Relaxed crystal structures

Sc2V3O8 (C2/m), relaxed in HSE06:
{"group": "C2/m", "cell": {"a": 10.578, "b": 5.731, "c": 4.97, "beta": 110.78}, "sites": [["Sc", "4i", 0.268, 0, 0.835], ["V", "2a", 0, 0, 0], ["V", "4h", 0, 0.2703, 0.5], ["O", "4i", 0.1063, 0, 0.4288], ["O", "4i", 0.3905, 0, 0.5857], ["O", "8j", 0.1193, 0.2328, 0.9062]]}

MgV2O5 (Cmcm), relaxed in HSE06:
{"group": "Cmcm", "cell": {"a": 3.658, "b": 10.002, "c": 11.025}, "sites": [["Mg", "4c", 0, 0.1089, 0.25], ["V", "8f", 0, 0.2016, 0.5974], ["O", "4c", 0, 0.6971, 0.25], ["O", "8f", 0, 0.0445, 0.6279], ["O", "8f", 0, 0.2351, 0.0774]]}

AgV2O6 (P-1), relaxed in HSE06:
{"group": "P-1", "cell": {"a": 3.622, "b": 5.251, "c": 6.972, "alpha": 80.59, "beta": 86.61, "gamma": 74.64}, "sites": [["Ag", "1a", 0, 0, 0], ["V", "2i", 0.2219, 0.5276, 0.6757], ["O", "2i", 0.0995, 0.8176, 0.7502], ["O", "2i", 0.2624, 0.4973, 0.3977], ["O", "2i", 0.2877, 0.2865, 0.8632]]}
